Relaxed crystal structures

GeAsH (P213), relaxed in r2SCAN+rVV10:
{"group": "P2_13", "cell": {"a": 5.987}, "sites": [["Ge", "4a", 0.0981, 0.0981, 0.0981], ["As", "4a", 0.5178, 0.5178, 0.5178], ["H", "4a", 0.9496, 0.9496, 0.9496]]}

GeAsH (P3m1), relaxed in r2SCAN+rVV10:
{"group": "P3m1", "cell": {"a": 3.75, "c": 4.972}, "sites": [["Ge", "1a", 0, 0, 0.228], ["As", "1b", "1/3", "2/3", 0.0063], ["H", "1a", 0, 0, 0.5367]]}

Cd2AsP3 (Pc), relaxed in r2SCAN+rVV10:
{"group": "Pc", "cell": {"a": 5.27, "b": 5.483, "c": 9.967, "beta": 89.92}, "sites": [["Cd", "2a", 0.261, 0.8512, 0.153], ["Cd", "2a", 0.7486, 0.634, 0.8394], ["P", "2a", 0.5858, 0.1978, 0.1191], ["P", "2a", 0.1045, 0.3185, 0.875], ["As", "2a", 0.9008, 0.0149, 0.99], ["P", "2a", 0.4018, 0.4819, 0.0031]]}
